Relaxed structures: R-3m PdCoO2(01-12) on Fddd InOF(101)

3 cells of PdCoO2(01-12) on 1 of InOF(101), with [01-1-1] along [10-1]; the film is strained by +1.2% and −0.7% in the plane and −0.1% along its normal. The learned potential PET-MAD placed the film on the substrate, for up to three pairs of terminations. DFT then relaxed up to 6 Å on each side of the interface, with the rest of the substrate held and the rest of the film rigid, and the same atoms of each slab alone.

The interface (15 Co, 28 F, 28 In, 58 O and 15 Pd atoms), relaxed in r2SCAN+rVV10:
144
Lattice="6.2058 0 0 0 8.3899 0 0 0 44.8" pbc="T T F"
F 1.407 7.461 6.767
O 1.524 2.11 7.353
O 4.692 8.335 7.379
F 4.142 5.061 7.717
F 0.924 5.066 7.797
In 2.68 0.334 7.969
In 5.905 6.764 8.026
In 5.845 1.601 8.198
In 2.551 3.737 8.156
O 3.877 2.126 8.824
O 0.791 0.035 9.026
F 3.122 7.164 9.44
F 0.128 3.18 9.582
O 5.745 6.26 10.135
O 2.623 4.21 10.213
F 5.34 1.059 11.009
In 3.798 2.514 10.984
In 0.668 4.62 11.047
In 3.789 5.898 10.99
In 0.7 7.971 11.034
F 2.329 0.997 11.076
O 4.914 4.21 11.8
O 1.826 6.287 11.81
F 1.24 3.146 12.459
F 4.343 7.341 12.459
O 0.642 0 13.116
O 3.745 2.098 13.116
In 4.895 0.418 13.909
In 1.792 1.679 13.909
In 4.895 3.776 13.909
F 0.24 5.244 13.909
F 3.343 5.244 13.909
In 1.792 6.711 13.909
O 2.942 0 14.702
O 6.045 2.098 14.702
F 2.344 3.146 15.359
F 5.447 7.341 15.359
O 4.848 4.195 16.016
O 1.745 6.292 16.016
F 1.344 1.049 16.809
F 4.447 1.049 16.809
In 5.998 2.516 16.809
In 2.895 4.613 16.809
In 5.998 5.874 16.809
In 2.895 7.971 16.809
O 0.943 4.195 17.602
O 4.045 6.292 17.602
F 3.447 3.146 18.259
F 0.344 7.341 18.259
O 2.849 0 18.916
O 5.952 2.098 18.916
In 0.896 0.418 19.709
In 3.999 1.679 19.709
In 0.896 3.776 19.709
F 2.447 5.244 19.709
F 5.55 5.244 19.709
In 3.999 6.711 19.709
O 5.149 0 20.502
O 2.046 2.098 20.502
F 4.551 3.146 21.159
F 1.448 7.341 21.159
O 0.842 4.217 21.814
O 3.977 6.26 21.781
F 0.414 1.124 22.443
In 1.97 2.552 22.6
In 5.093 4.593 22.634
In 2.005 5.861 22.61
In 5.136 7.956 22.578
F 3.425 0.972 22.72
O 3.152 4.201 23.462
O 0.029 6.27 23.466
F 2.898 7.072 24.056
F 5.629 3.252 24.192
O 5.163 0.138 24.578
O 1.842 2.167 24.688
In 3.143 0.474 25.202
In 6.198 1.689 25.639
In 2.951 3.737 25.592
F 1.419 5.189 25.55
In 6.169 6.785 25.561
O 1.338 8.303 26.013
F 4.473 5.036 26.207
O 4.147 2.092 26.315
F 4.072 7.476 26.554
O 5.986 3.419 27.599
O 5.888 0.733 27.723
O 6.019 6.328 27.694
Co 4.886 4.883 28.128
Co 4.753 2.101 28.163
Pd 1.686 3.487 28.163
Co 4.793 7.681 28.245
Pd 1.601 0.707 28.282
Pd 1.726 6.263 28.283
O 3.584 0.684 28.726
O 3.647 3.532 28.655
O 3.682 6.246 28.726
O 5.259 2.089 29.99
O 5.291 4.866 29.974
O 5.281 7.688 30.039
Co 4.104 0.693 30.535
Pd 1.001 2.085 30.532
Co 4.111 3.488 30.505
Pd 1.016 4.87 30.537
Co 4.132 6.266 30.535
Pd 1.01 7.671 30.574
O 2.943 2.092 31.046
O 2.957 4.878 31.049
O 2.957 7.666 31.058
O 4.592 3.478 32.347
O 4.592 0.685 32.362
O 4.594 6.274 32.368
Pd 0.326 0.68 32.876
Co 3.43 2.08 32.877
Pd 0.326 3.477 32.876
Co 3.43 4.877 32.877
Pd 0.326 6.274 32.876
Co 3.43 7.674 32.877
O 2.271 0.682 33.397
O 2.271 3.479 33.397
O 2.271 6.275 33.397
O 3.899 2.08 34.706
O 3.899 4.877 34.706
O 3.899 7.673 34.706
Co 2.742 0.681 35.234
Pd 5.838 2.08 35.2
Co 2.742 3.478 35.234
Pd 5.838 4.877 35.2
Co 2.742 6.274 35.234
Pd 5.838 7.673 35.2
O 1.579 2.08 35.724
O 1.579 4.876 35.724
O 1.579 7.673 35.724
O 3.171 0.679 37.104
O 3.171 3.476 37.104
O 3.171 6.272 37.104
Pd 5.173 0.681 37.503
Co 1.922 2.077 37.528
Pd 5.173 3.478 37.503
Co 1.922 4.874 37.528
Pd 5.173 6.274 37.503
Co 1.922 7.67 37.528
O 0.862 0.678 38.055
O 0.862 3.475 38.055
O 0.862 6.272 38.055

The strained slab of R-3m PdCoO2(01-12) alone (15 Co, 30 O and 15 Pd atoms), relaxed in r2SCAN+rVV10:
60
Lattice="6.2058 0 0 0 8.3899 0 0 0 24" pbc="T T F"
O 5.957 0.658 6.83
O 5.957 3.455 6.83
O 5.957 6.251 6.83
Pd 1.651 0.658 7.367
Co 4.889 2.056 7.353
Pd 1.651 3.454 7.367
Co 4.889 4.853 7.353
Pd 1.651 6.251 7.367
Co 4.889 7.65 7.353
O 3.647 0.658 7.796
O 3.647 3.455 7.796
O 3.647 6.251 7.796
O 5.246 2.056 9.16
O 5.246 4.853 9.16
O 5.246 7.649 9.16
Co 4.079 0.658 9.645
Co 4.079 3.454 9.645
Co 4.079 6.251 9.645
Pd 0.98 2.056 9.671
Pd 0.98 4.852 9.671
Pd 0.98 7.649 9.671
O 2.917 2.056 10.168
O 2.917 4.853 10.168
O 2.917 7.649 10.168
O 4.548 0.657 11.486
O 4.548 3.454 11.486
O 4.548 6.25 11.486
Pd 0.283 0.656 12
Co 3.387 2.056 12.001
Pd 0.283 3.452 12
Co 3.387 4.852 12.001
Pd 0.283 6.249 12
Co 3.387 7.649 12.001
O 2.228 0.657 12.521
O 2.228 3.454 12.521
O 2.228 6.25 12.521
O 3.856 2.055 13.83
O 3.856 4.852 13.83
O 3.856 7.648 13.83
Pd 5.795 2.055 14.324
Pd 5.795 4.852 14.324
Pd 5.795 7.648 14.324
Co 2.699 0.656 14.358
Co 2.699 3.453 14.358
Co 2.699 6.249 14.358
O 1.536 2.055 14.848
O 1.536 4.851 14.848
O 1.536 7.648 14.848
O 3.128 0.654 16.228
O 3.128 3.451 16.228
O 3.128 6.247 16.228
Pd 5.13 0.656 16.627
Pd 5.13 3.453 16.627
Pd 5.13 6.249 16.627
Co 1.879 2.052 16.652
Co 1.879 4.849 16.652
Co 1.879 7.646 16.652
O 0.819 0.654 17.179
O 0.819 3.45 17.179
O 0.819 6.247 17.179
